Relaxed structures from a DFT study of Y on Al's site paired with one Al vacancy in Al3Y (P63/mmc)

They can include metastable forms and reference structures, such as a clean host or a free molecule. Learned potentials proposed many of the starting structures, and made any amorphous part.

A periodic cell (Al70Y25), relaxed in r2SCAN:
95
Lattice="6.2992 -10.9106 0 -6.2992 -10.9106 0 0 0 -13.7064" pbc="T T T"
Y -0.005 -18.187 -12.565
Al -1.782 -15.582 -12.565
Al 1.79 -15.576 -12.565
Y -3.142 -12.724 -12.565
Y 3.159 -12.742 -12.565
Al 0.021 -12.483 -12.565
Al -4.937 -10.118 -12.565
Al -1.351 -10.106 -12.565
Al 1.389 -10.108 -12.565
Al 4.941 -10.139 -12.565
Y -0.007 -7.258 -12.565
Al -3.146 -7.027 -12.565
Al 3.139 -7.016 -12.565
Al -1.78 -4.664 -12.565
Al 1.757 -4.669 -12.565
Al -0.016 -1.599 -12.565
Al 0.001 -20.236 -10.288
Al -1.777 -17.157 -10.288
Al 1.781 -17.156 -10.278
Al -3.165 -14.826 -10.316
Al 3.148 -14.766 -10.263
Y -0.006 -14.543 -10.312
Al -4.974 -11.694 -10.316
Al -1.339 -11.683 -10.301
Al 1.406 -11.715 -10.325
Al 4.893 -11.713 -10.276
Al 0.006 -9.29 -10.325
Y -3.15 -9.1 -10.313
Y 3.192 -9.068 -10.346
Al -1.765 -6.256 -10.263
Al 1.752 -6.271 -10.276
Y -0.006 -3.64 -10.285
Y -3.21 -12.763 -8.182
Al 1.458 -10.069 -8.203
Al -0.011 -12.502 -8.053
Al -1.385 -10.124 -8.053
Y -0.008 -18.189 -7.996
Al -1.777 -15.551 -8.014
Al 1.762 -15.566 -8.002
Y 3.111 -12.7 -7.95
Al -4.908 -10.129 -8.014
Al 4.943 -10.122 -8.011
Y 0.006 -7.321 -7.951
Al -3.151 -7.057 -8.002
Al 3.155 -7.024 -8.011
Al -1.785 -4.668 -7.996
Al 1.77 -4.671 -7.998
Al -0.011 -1.587 -7.998
Al 0.055 -20.26 -5.712
Al 1.768 -17.163 -5.712
Al -1.77 -17.099 -5.712
Al 3.134 -14.79 -5.712
Al -3.167 -14.704 -5.712
Y -0.016 -14.52 -5.712
Al -1.957 -12.041 -5.712
Al -4.869 -11.756 -5.712
Al 4.928 -11.694 -5.712
Y 0.389 -10.684 -5.711
Y -3.134 -9.12 -5.712
Y 3.264 -9.026 -5.712
Al -1.792 -6.257 -5.712
Al 1.785 -6.251 -5.712
Y -0.015 -3.646 -5.712
Y 3.111 -12.7 -3.473
Y 0.006 -7.321 -3.473
Y -0.008 -18.189 -3.428
Al -1.777 -15.551 -3.409
Al 1.762 -15.566 -3.422
Al -0.011 -12.502 -3.37
Al -4.908 -10.129 -3.409
Al -1.385 -10.124 -3.369
Al 4.943 -10.122 -3.412
Al -3.151 -7.057 -3.421
Al 3.155 -7.024 -3.412
Al -1.785 -4.668 -3.427
Al 1.77 -4.671 -3.425
Al -0.011 -1.587 -3.425
Y -3.21 -12.763 -3.241
Al 1.458 -10.069 -3.22
Al 3.148 -14.766 -1.16
Al -1.765 -6.256 -1.16
Al 0.001 -20.236 -1.135
Al -1.777 -17.157 -1.135
Al 1.781 -17.156 -1.145
Al -3.165 -14.826 -1.107
Y -0.007 -14.543 -1.111
Al -4.974 -11.694 -1.107
Al -1.339 -11.683 -1.122
Al 1.406 -11.715 -1.098
Al 4.894 -11.713 -1.147
Al 0.006 -9.29 -1.098
Y -3.15 -9.1 -1.111
Y 3.192 -9.068 -1.077
Al 1.752 -6.271 -1.147
Y -0.006 -3.64 -1.138

A periodic cell (Al70Y25), relaxed in r2SCAN:
95
Lattice="6.2992 -10.9106 0 -6.2992 -10.9106 0 0 0 -13.7064" pbc="T T T"
Y -0.006 -18.205 -12.573
Al -1.75 -15.57 -12.56
Al 1.716 -15.534 -12.564
Y -3.135 -12.727 -12.589
Y 3.136 -12.711 -12.576
Al 0.005 -12.477 -12.554
Al -4.951 -10.14 -12.583
Al -1.344 -10.117 -12.558
Al 1.366 -10.112 -12.551
Al 3.164 -7.064 -12.552
Al -3.196 -6.991 -12.598
Al 1.799 -4.666 -12.566
Al -1.823 -4.631 -12.576
Al -0.009 -1.597 -12.562
Al 4.902 -10.12 -12.549
Y -0.024 -7.259 -12.528
Y -3.21 -9.045 -10.386
Al -0.01 -20.245 -10.279
Al -1.761 -17.173 -10.271
Al 1.703 -17.121 -10.286
Al -3.13 -14.779 -10.299
Al 3.085 -14.733 -10.283
Al -4.92 -11.72 -10.303
Al -1.405 -11.681 -10.295
Al 1.351 -11.68 -10.274
Al 4.918 -11.708 -10.276
Al -1.893 -6.185 -10.333
Al 1.827 -6.229 -10.307
Y -0.015 -3.659 -10.293
Y -0.028 -14.487 -10.222
Al -0.014 -9.36 -10.195
Y 3.135 -9.104 -10.236
Y -0.095 -7.043 -8.218
Al -1.645 -10.071 -8.112
Y -0.01 -18.204 -7.969
Al -1.791 -15.603 -7.992
Al 1.747 -15.557 -7.996
Y -3.139 -12.784 -8.013
Y 3.157 -12.72 -7.981
Al -4.871 -10.133 -8.027
Al 4.959 -10.147 -7.996
Al 3.087 -7.091 -7.963
Al -3.186 -7.031 -8.029
Al 1.784 -4.652 -8.004
Al -1.834 -4.624 -8.003
Al 0.029 -1.599 -8.007
Al 0.063 -12.209 -7.941
Y 0.291 -9.184 -6.177
Al 0.07 -20.292 -5.706
Al -1.803 -17.152 -5.708
Al 1.801 -17.157 -5.714
Al -3.173 -14.791 -5.702
Al 3.146 -14.77 -5.707
Y -0.026 -14.552 -5.723
Al -4.867 -11.745 -5.71
Al -1.386 -11.666 -5.715
Al 4.967 -11.741 -5.697
Y -3.2 -9.08 -5.698
Al -1.735 -6.3 -5.736
Al 1.727 -6.293 -5.73
Y -0.006 -3.643 -5.724
Al 1.47 -11.786 -5.639
Y 3.384 -9.113 -5.633
Al -1.313 -10.075 -3.498
Al 1.409 -10.099 -3.469
Y -0.008 -18.208 -3.442
Al -1.779 -15.575 -3.421
Al 1.766 -15.574 -3.425
Y 3.198 -12.763 -3.392
Y -3.117 -12.749 -3.41
Al 0.024 -12.476 -3.445
Al -4.884 -10.152 -3.409
Al 4.986 -10.171 -3.393
Y 0.001 -7.242 -3.354
Al -3.148 -7.039 -3.421
Al 3.146 -7.039 -3.418
Al -1.778 -4.678 -3.436
Al 1.77 -4.675 -3.43
Al 0.043 -1.62 -3.419
Al 1.749 -17.151 -1.154
Y -0.01 -14.524 -1.155
Al -1.334 -11.67 -1.164
Al 1.378 -11.681 -1.165
Al 0.014 -20.251 -1.141
Al -1.768 -17.164 -1.142
Al -3.142 -14.797 -1.139
Al 3.128 -14.785 -1.139
Al -4.913 -11.724 -1.145
Al 4.948 -11.717 -1.124
Al 0.021 -9.322 -1.137
Y -3.137 -9.091 -1.134
Y 3.17 -9.102 -1.147
Al 1.788 -6.261 -1.121
Al -1.794 -6.244 -1.134
Y -0.005 -3.657 -1.129

A periodic cell (Al70Y25), relaxed in r2SCAN:
95
Lattice="6.2992 -10.9106 0 -6.2992 -10.9106 0 0 0 -13.7064" pbc="T T T"
Y 0 -18.215 -12.564
Al 1.737 -15.55 -12.558
Al -1.735 -15.55 -12.558
Y -3.134 -12.718 -12.566
Y 3.135 -12.718 -12.565
Al 0 -12.45 -12.574
Al -4.935 -10.147 -12.563
Al -1.354 -10.098 -12.602
Al 1.355 -10.098 -12.602
Al 4.935 -10.147 -12.563
Y 0.001 -7.239 -12.595
Al -3.183 -7.025 -12.567
Al 3.184 -7.025 -12.567
Al -1.813 -4.64 -12.565
Al 1.814 -4.639 -12.565
Al 0 -1.609 -12.564
Al 0 -20.263 -10.281
Al -1.744 -17.151 -10.281
Al 1.745 -17.151 -10.281
Al -3.119 -14.768 -10.288
Al 3.12 -14.769 -10.288
Y 0.001 -14.506 -10.264
Al -4.918 -11.735 -10.284
Al -1.365 -11.671 -10.288
Al 1.366 -11.671 -10.288
Al 4.919 -11.735 -10.284
Al 0 -9.326 -10.347
Y -3.17 -9.089 -10.313
Y 3.171 -9.089 -10.313
Al -1.825 -6.235 -10.325
Al 1.827 -6.235 -10.325
Y 0.001 -3.668 -10.293
Y 0.001 -7.184 -8.195
Y 0 -18.216 -7.978
Al -1.769 -15.581 -8.001
Al 1.77 -15.581 -8.001
Y -3.14 -12.752 -7.997
Y 3.141 -12.752 -7.997
Al 0.001 -12.429 -7.969
Al -4.928 -10.161 -8.021
Al 4.928 -10.161 -8.021
Al -1.397 -10.095 -8.03
Al 1.398 -10.095 -8.03
Al -3.144 -7.048 -8.006
Al 3.145 -7.048 -8.006
Al -1.79 -4.665 -8.003
Al 1.792 -4.665 -8.003
Al 0 -1.619 -8.006
Al 0.001 -20.301 -5.713
Al -1.803 -17.165 -5.708
Al 1.804 -17.166 -5.708
Al -3.163 -14.799 -5.707
Al 3.165 -14.799 -5.707
Y 0.001 -14.535 -5.726
Al -4.915 -11.751 -5.715
Al 4.916 -11.751 -5.715
Al -1.382 -11.639 -5.69
Al 1.383 -11.639 -5.69
Y -3.28 -9.112 -5.711
Y 3.281 -9.112 -5.711
Y 0.001 -8.939 -5.658
Al -1.734 -6.279 -5.694
Al 1.735 -6.279 -5.693
Y 0.001 -3.644 -5.713
Al 0 -12.458 -3.459
Y 0.001 -18.219 -3.444
Al -1.757 -15.569 -3.427
Al 1.758 -15.569 -3.427
Y -3.155 -12.759 -3.428
Y 3.156 -12.759 -3.428
Al -4.93 -10.162 -3.403
Al 4.931 -10.162 -3.403
Al -1.408 -10.113 -3.36
Al 1.408 -10.113 -3.36
Al -3.149 -7.049 -3.412
Al 3.15 -7.049 -3.412
Al -1.786 -4.666 -3.412
Al 1.787 -4.666 -3.412
Al 0 -1.616 -3.414
Y 0.001 -7.211 -3.156
Al -1.379 -11.616 -1.155
Al 1.381 -11.617 -1.155
Al 0 -20.269 -1.138
Al -1.727 -17.137 -1.143
Al 1.728 -17.137 -1.143
Al -3.119 -14.754 -1.138
Al 3.12 -14.754 -1.138
Y 0.001 -14.479 -1.149
Al -4.915 -11.735 -1.135
Al 4.916 -11.735 -1.135
Y -3.221 -9.088 -1.113
Y 3.222 -9.088 -1.113
Al -1.859 -6.229 -1.104
Al 1.86 -6.229 -1.104
Y 0 -3.659 -1.126

A periodic cell (Al70Y25), relaxed in r2SCAN:
95
Lattice="6.2992 -10.9106 0 -6.2992 -10.9106 0 0 0 -13.7064" pbc="T T T"
Y -0.005 -18.195 -12.554
Al 1.74 -15.55 -12.566
Y -3.135 -12.726 -12.585
Y 3.136 -12.715 -12.565
Al -0.002 -12.478 -12.56
Al -4.937 -10.132 -12.562
Al -1.367 -10.116 -12.564
Y -0.001 -7.242 -12.562
Al -3.183 -7.015 -12.565
Al -1.81 -4.633 -12.569
Al 0.001 -1.599 -12.564
Al -1.754 -15.571 -12.544
Al 1.384 -10.108 -12.55
Al 4.919 -10.124 -12.55
Al 3.177 -7.02 -12.548
Al 1.813 -4.652 -12.544
Al -0.004 -20.251 -10.279
Al -1.771 -17.154 -10.255
Al 1.749 -17.145 -10.277
Al -3.127 -14.769 -10.287
Al 3.123 -14.765 -10.283
Y -0.001 -14.533 -10.269
Al -4.915 -11.73 -10.296
Al -1.375 -11.702 -10.273
Al 1.366 -11.696 -10.261
Al 4.925 -11.724 -10.285
Al 0.001 -9.332 -10.324
Y -3.168 -9.077 -10.31
Y 3.161 -9.077 -10.275
Al -1.833 -6.22 -10.313
Al 1.844 -6.217 -10.293
Y -0.007 -3.658 -10.3
Y -0.021 -7.176 -8.197
Y 0.038 -18.204 -7.981
Al -1.769 -15.647 -7.99
Al 1.762 -15.566 -7.998
Y -3.151 -12.784 -7.996
Y 3.152 -12.754 -7.996
Al -0.004 -12.492 -7.965
Al -4.922 -10.163 -8.02
Al -1.416 -10.121 -8.036
Al 1.388 -10.11 -8.031
Al 4.939 -10.149 -8.02
Al -3.145 -7.035 -8.003
Al 1.773 -4.69 -8.013
Al -1.78 -4.649 -8.004
Al 0.002 -1.628 -8.006
Y 3.27 -9.095 -5.751
Al 1.783 -6.287 -5.761
Al -0.004 -20.284 -5.713
Al -1.795 -17.161 -5.723
Al 1.799 -17.153 -5.71
Al -3.163 -14.81 -5.718
Al 3.165 -14.787 -5.709
Y 0.005 -14.537 -5.709
Al -4.915 -11.745 -5.704
Al -1.389 -11.653 -5.709
Al 1.383 -11.652 -5.713
Al 4.915 -11.738 -5.713
Y -3.283 -9.102 -5.707
Y -0.001 -8.91 -5.72
Al -1.749 -6.259 -5.71
Y -0.002 -3.642 -5.705
Al 0.002 -12.46 -3.46
Y 0.001 -18.202 -3.443
Al -1.765 -15.589 -3.441
Al 1.76 -15.564 -3.416
Y -3.153 -12.757 -3.413
Y 3.149 -12.745 -3.421
Al -4.94 -10.146 -3.404
Al -1.398 -10.098 -3.386
Al 1.419 -10.089 -3.396
Al 4.91 -10.133 -3.417
Al -3.149 -7.036 -3.413
Al 3.151 -7.046 -3.435
Al 1.802 -4.677 -3.444
Al -1.792 -4.648 -3.413
Al -0.004 -1.604 -3.418
Y 0.001 -7.169 -3.218
Al -1.362 -11.685 -1.157
Al 1.368 -11.685 -1.155
Al -0.008 -20.246 -1.137
Al -1.753 -17.155 -1.142
Al 1.738 -17.143 -1.139
Al -3.122 -14.802 -1.141
Al 3.119 -14.763 -1.137
Y -0.011 -14.521 -1.148
Al -4.932 -11.714 -1.136
Al 4.922 -11.713 -1.134
Al 0.006 -9.327 -1.092
Y -3.169 -9.08 -1.112
Y 3.167 -9.076 -1.109
Al -1.838 -6.22 -1.107
Al 1.846 -6.231 -1.108
Y 0.009 -3.663 -1.132

A periodic cell (Al70Y25), relaxed in r2SCAN:
95
Lattice="6.2992 -10.9106 0 -6.2992 -10.9106 0 0 0 -13.7064" pbc="T T T"
Y 0 -18.23 -12.576
Al -1.694 -15.529 -12.579
Al 1.694 -15.528 -12.579
Y -3.113 -12.724 -12.592
Y 3.114 -12.724 -12.592
Al 0 -12.432 -12.597
Al -1.339 -10.032 -12.611
Al 1.34 -10.032 -12.611
Al -4.949 -10.188 -12.517
Al 4.95 -10.188 -12.516
Al -3.195 -6.989 -12.537
Al 3.195 -6.989 -12.537
Al -1.836 -4.628 -12.55
Al 1.836 -4.628 -12.55
Al 0 -1.637 -12.544
Y 0 -7.165 -12.402
Al 0 -20.274 -10.281
Al -1.695 -17.109 -10.281
Al 1.696 -17.109 -10.281
Al -3.084 -14.729 -10.281
Al 3.084 -14.729 -10.281
Y 0 -14.447 -10.281
Al -4.904 -11.763 -10.281
Al 4.905 -11.763 -10.281
Al -1.36 -11.656 -10.281
Al 1.361 -11.656 -10.281
Al 0 -9.339 -10.281
Y -3.172 -9.07 -10.281
Y 3.173 -9.07 -10.281
Al -1.884 -6.191 -10.281
Al 1.885 -6.191 -10.281
Y 0 -3.691 -10.281
Y 0 -7.165 -8.16
Y 0 -18.23 -7.986
Al -1.694 -15.529 -7.983
Al 1.694 -15.529 -7.983
Y -3.113 -12.724 -7.97
Y 3.114 -12.724 -7.97
Al 0 -12.432 -7.965
Al -4.949 -10.188 -8.046
Al 4.95 -10.188 -8.046
Al -1.339 -10.033 -7.952
Al 1.34 -10.033 -7.952
Al -3.195 -6.989 -8.025
Al 3.195 -6.989 -8.025
Al -1.836 -4.628 -8.012
Al 1.836 -4.628 -8.012
Al 0 -1.637 -8.018
Y -3.323 -9.091 -5.845
Y 3.324 -9.091 -5.845
Al -1.76 -6.273 -5.751
Al 1.761 -6.273 -5.751
Y 0 -3.642 -5.761
Al 0 -20.311 -5.716
Al -1.78 -17.17 -5.711
Al 1.78 -17.17 -5.711
Al -3.175 -14.829 -5.707
Al 3.175 -14.829 -5.707
Al -4.922 -11.762 -5.728
Al 4.922 -11.762 -5.728
Al -1.384 -11.556 -5.696
Al 1.385 -11.556 -5.696
Y 0 -14.491 -5.603
Y 0.001 -8.733 -5.222
Y 0 -18.235 -3.428
Al -1.873 -15.674 -3.428
Al 1.873 -15.674 -3.428
Y -3.191 -12.849 -3.428
Y 3.191 -12.849 -3.428
Al 0 -12.149 -3.428
Al -4.898 -10.168 -3.428
Al 4.899 -10.169 -3.428
Al -1.89 -10.139 -3.428
Al 1.891 -10.14 -3.428
Al -2.92 -7.216 -3.428
Al 2.921 -7.216 -3.428
Al -1.631 -4.777 -3.428
Al 1.632 -4.777 -3.428
Al 0 -1.62 -3.428
Y 0 -8.733 -1.633
Y 0 -14.491 -1.253
Al -1.384 -11.556 -1.16
Al 1.385 -11.556 -1.16
Al 0 -20.311 -1.14
Al -1.78 -17.17 -1.145
Al 1.78 -17.17 -1.145
Al -3.175 -14.83 -1.149
Al 3.175 -14.829 -1.149
Al -4.921 -11.762 -1.128
Al 4.922 -11.762 -1.128
Al -1.761 -6.274 -1.105
Al 1.761 -6.274 -1.105
Y 0 -3.642 -1.095
Y -3.323 -9.091 -1.011
Y 3.324 -9.091 -1.011

A periodic cell (Al70Y25), relaxed in r2SCAN:
95
Lattice="6.2992 -10.9106 0 -6.2992 -10.9106 0 0 0 -13.7064" pbc="T T T"
Y -0.034 -18.203 -12.565
Al -1.774 -15.572 -12.565
Al 1.706 -15.54 -12.565
Y -3.119 -12.737 -12.565
Y 3.149 -12.709 -12.565
Al 0.004 -12.489 -12.565
Al -4.907 -10.139 -12.565
Al -1.361 -10.127 -12.565
Al 1.38 -10.119 -12.565
Al 4.955 -10.144 -12.565
Y -0.017 -7.234 -12.565
Al -3.217 -7.013 -12.565
Al 3.162 -7.007 -12.565
Al -1.84 -4.628 -12.565
Al 1.806 -4.646 -12.565
Al 0.023 -1.61 -12.565
Al 0.023 -20.255 -10.287
Al 1.707 -17.141 -10.28
Al -3.15 -14.781 -10.259
Al 3.096 -14.754 -10.284
Y -0.033 -14.526 -10.26
Al -4.894 -11.732 -10.285
Al -1.354 -11.689 -10.261
Al 1.377 -11.693 -10.266
Al 4.948 -11.731 -10.289
Al 0.016 -9.334 -10.335
Y -3.148 -9.075 -10.307
Y 3.192 -9.087 -10.321
Al -1.876 -6.207 -10.326
Al 1.83 -6.228 -10.305
Y -0.013 -3.671 -10.294
Al -1.782 -17.152 -10.248
Y -0.066 -7.182 -8.263
Y -0.026 -18.217 -7.977
Al -1.809 -15.601 -7.973
Al 1.74 -15.56 -8
Y -3.113 -12.741 -7.982
Y 3.17 -12.737 -7.991
Al 0.018 -12.455 -7.968
Al -4.899 -10.152 -8.018
Al 4.964 -10.164 -8.029
Al -1.356 -10.065 -8.013
Al 1.432 -10.078 -8.034
Al -3.18 -7.029 -8.008
Al -1.812 -4.653 -8.008
Al 1.769 -4.686 -7.985
Al 0.031 -1.623 -8.006
Al 3.047 -7.066 -7.925
Al 0.04 -20.293 -5.711
Al -1.835 -17.202 -5.711
Al 1.769 -17.163 -5.711
Al -3.228 -14.835 -5.711
Al 3.153 -14.792 -5.711
Y -0.035 -14.53 -5.712
Al -4.88 -11.756 -5.711
Al 4.964 -11.754 -5.711
Al -1.33 -11.58 -5.711
Al 1.395 -11.617 -5.711
Y 3.357 -9.181 -5.711
Y -3.232 -9.09 -5.711
Y 0.146 -8.777 -5.711
Al -1.746 -6.261 -5.711
Y -0.014 -3.646 -5.711
Al -1.809 -15.601 -3.45
Al 0.018 -12.456 -3.455
Al 3.048 -7.066 -3.498
Y -0.026 -18.217 -3.446
Al 1.74 -15.56 -3.423
Y -3.113 -12.741 -3.441
Y 3.17 -12.737 -3.432
Al -4.899 -10.152 -3.405
Al 4.964 -10.164 -3.393
Al -1.356 -10.066 -3.41
Al 1.432 -10.078 -3.389
Al -3.18 -7.029 -3.415
Al -1.812 -4.653 -3.415
Al 1.768 -4.686 -3.437
Al 0.031 -1.623 -3.417
Y -0.066 -7.182 -3.16
Al -1.782 -17.152 -1.175
Al -3.15 -14.781 -1.163
Y -0.033 -14.526 -1.163
Al -1.354 -11.689 -1.162
Al 1.377 -11.693 -1.157
Al 0.023 -20.255 -1.135
Al 1.707 -17.141 -1.143
Al 3.096 -14.754 -1.139
Al -4.894 -11.732 -1.138
Al 4.948 -11.731 -1.134
Al 0.016 -9.334 -1.088
Y -3.148 -9.075 -1.116
Y 3.191 -9.087 -1.102
Al -1.876 -6.207 -1.097
Al 1.83 -6.228 -1.118
Y -0.013 -3.671 -1.129

A periodic cell (Al70Y25), relaxed in r2SCAN:
95
Lattice="6.2992 -10.9106 0 -6.2992 -10.9106 0 0 0 -13.7064" pbc="T T T"
Y 0 -18.198 -12.566
Al -1.725 -15.537 -12.551
Al 1.725 -15.537 -12.551
Y -3.139 -12.713 -12.571
Y 3.139 -12.713 -12.571
Al -4.931 -10.129 -12.568
Al 4.931 -10.13 -12.568
Y 0 -7.25 -12.578
Al -3.185 -7.011 -12.563
Al 3.185 -7.011 -12.563
Al -1.82 -4.632 -12.563
Al 1.82 -4.632 -12.563
Al 0 -1.597 -12.568
Al 0 -12.491 -12.546
Al -1.369 -10.134 -12.547
Al 1.369 -10.134 -12.547
Al 0 -20.247 -10.283
Al -1.739 -17.141 -10.277
Al 1.739 -17.141 -10.277
Al -3.118 -14.756 -10.282
Al 3.118 -14.756 -10.282
Al -4.923 -11.717 -10.291
Al -1.363 -11.705 -10.251
Al 1.363 -11.705 -10.251
Al 4.923 -11.717 -10.291
Al 0 -9.339 -10.334
Y -3.17 -9.08 -10.313
Y 3.17 -9.08 -10.314
Al -1.835 -6.221 -10.32
Al 1.835 -6.221 -10.32
Y 0 -3.655 -10.297
Y 0 -14.509 -10.221
Y 0 -7.204 -8.214
Y 0 -18.205 -7.977
Al -1.781 -15.563 -7.993
Al 1.781 -15.563 -7.993
Y -3.199 -12.745 -8.001
Y 3.2 -12.745 -8.002
Al -1.412 -10.182 -8.042
Al 1.412 -10.182 -8.042
Al -4.924 -10.144 -8.023
Al 4.924 -10.144 -8.023
Al -3.144 -7.057 -8.004
Al 3.144 -7.057 -8.004
Al -1.778 -4.663 -8.002
Al 1.778 -4.663 -8.003
Al 0 -1.602 -8.01
Al 0 -20.287 -5.71
Al -1.803 -17.156 -5.715
Al 1.803 -17.156 -5.715
Al -3.163 -14.782 -5.718
Al 3.163 -14.782 -5.718
Y 0 -14.543 -5.732
Al -4.92 -11.734 -5.712
Al -1.377 -11.655 -5.733
Al 1.377 -11.655 -5.733
Al 4.92 -11.734 -5.712
Y -3.283 -9.106 -5.709
Y 3.283 -9.106 -5.709
Y 0 -8.961 -5.721
Al -1.733 -6.275 -5.708
Al 1.733 -6.275 -5.708
Y 0 -3.629 -5.711
Al 0 -12.464 -3.475
Y 0 -18.201 -3.442
Al -1.758 -15.564 -3.435
Al 1.758 -15.564 -3.435
Y -3.153 -12.749 -3.427
Y 3.153 -12.749 -3.427
Al -4.927 -10.145 -3.399
Al -1.417 -10.12 -3.404
Al 1.417 -10.12 -3.404
Al 4.927 -10.145 -3.399
Al -3.146 -7.039 -3.418
Al 3.145 -7.039 -3.418
Al -1.791 -4.654 -3.422
Al 1.791 -4.654 -3.422
Al 0 -1.605 -3.413
Y 0 -7.184 -3.213
Y 0 -14.516 -1.158
Al -1.359 -11.7 -1.158
Al 1.359 -11.7 -1.158
Al 0 -20.248 -1.14
Al -1.742 -17.139 -1.143
Al 1.742 -17.139 -1.143
Al -3.117 -14.764 -1.14
Al 3.117 -14.764 -1.14
Al -4.925 -11.719 -1.138
Al 4.925 -11.719 -1.138
Al 0 -9.362 -1.094
Y -3.163 -9.084 -1.109
Y 3.163 -9.083 -1.109
Al -1.838 -6.218 -1.109
Al 1.838 -6.217 -1.109
Y 0 -3.656 -1.129

A periodic cell (Al70Y25), relaxed in r2SCAN:
95
Lattice="6.2992 -10.9106 0 -6.2992 -10.9106 0 0 0 -13.7064" pbc="T T T"
Y 0.003 -18.209 -12.562
Al -1.744 -15.564 -12.565
Al 1.748 -15.562 -12.568
Y -3.144 -12.715 -12.585
Y 3.142 -12.724 -12.56
Al 0.005 -12.476 -12.565
Al -1.37 -10.121 -12.562
Al 1.388 -10.115 -12.553
Y 0.003 -7.25 -12.567
Al -3.178 -7.029 -12.569
Al 3.184 -7.035 -12.553
Al -1.805 -4.643 -12.568
Al 1.812 -4.639 -12.563
Al -4.952 -10.135 -12.543
Al 4.931 -10.139 -12.548
Al -0.015 -1.593 -12.543
Al -0.019 -20.266 -10.261
Al -1.741 -17.151 -10.281
Al 1.746 -17.152 -10.28
Al -3.126 -14.756 -10.295
Al 3.124 -14.774 -10.283
Y 0.005 -14.528 -10.277
Al -4.937 -11.719 -10.284
Al -1.376 -11.698 -10.276
Al 1.372 -11.697 -10.265
Al 4.926 -11.696 -10.254
Al -0.004 -9.335 -10.327
Y -3.171 -9.084 -10.311
Y 3.166 -9.085 -10.284
Al -1.834 -6.228 -10.315
Al 1.833 -6.223 -10.313
Y -0.006 -3.662 -10.294
Y -0.004 -7.175 -8.202
Y 0.019 -18.181 -7.98
Al -1.772 -15.559 -8.002
Al 1.77 -15.576 -8
Y 3.136 -12.781 -7.996
Y -3.182 -12.732 -8
Al -0.017 -12.474 -7.966
Al -4.981 -10.114 -8.019
Al -1.424 -10.097 -8.036
Al 1.387 -10.121 -8.047
Al -3.148 -7.054 -8.008
Al 3.156 -7.034 -8.015
Al -1.784 -4.653 -8.004
Al 1.775 -4.643 -8.006
Al -0.059 -1.587 -8
Y 3.311 -9.134 -5.795
Al 0.001 -20.311 -5.723
Al -1.794 -17.167 -5.718
Al 1.802 -17.164 -5.713
Al -3.163 -14.782 -5.705
Al 3.167 -14.794 -5.712
Y 0.006 -14.545 -5.709
Al -4.916 -11.748 -5.706
Al -1.39 -11.656 -5.704
Al 1.394 -11.656 -5.718
Al 4.929 -11.739 -5.725
Y -3.279 -9.11 -5.712
Y 0.008 -8.921 -5.708
Al -1.751 -6.268 -5.712
Al 1.757 -6.271 -5.722
Y -0.001 -3.649 -5.705
Al 0.012 -12.46 -3.461
Y 0.007 -18.215 -3.448
Al -1.767 -15.588 -3.426
Al 1.772 -15.579 -3.422
Y -3.153 -12.752 -3.402
Y 3.157 -12.759 -3.427
Al -4.946 -10.153 -3.421
Al 4.919 -10.151 -3.418
Al -1.396 -10.106 -3.385
Al 1.444 -10.1 -3.408
Al -3.145 -7.053 -3.413
Al 3.152 -7.079 -3.441
Al -1.785 -4.661 -3.414
Al 1.797 -4.666 -3.421
Al -0.01 -1.601 -3.432
Y 0.003 -7.18 -3.219
Y 0.005 -14.527 -1.153
Al -1.352 -11.694 -1.156
Al 1.381 -11.693 -1.158
Al -0.014 -20.262 -1.141
Al -1.74 -17.163 -1.146
Al 1.746 -17.156 -1.143
Al -3.117 -14.784 -1.139
Al 3.128 -14.772 -1.137
Al -4.957 -11.709 -1.133
Al 4.921 -11.714 -1.136
Al 0.012 -9.339 -1.094
Y -3.174 -9.096 -1.112
Y 3.176 -9.091 -1.104
Al -1.831 -6.231 -1.108
Al 1.844 -6.236 -1.112
Y 0.004 -3.658 -1.131
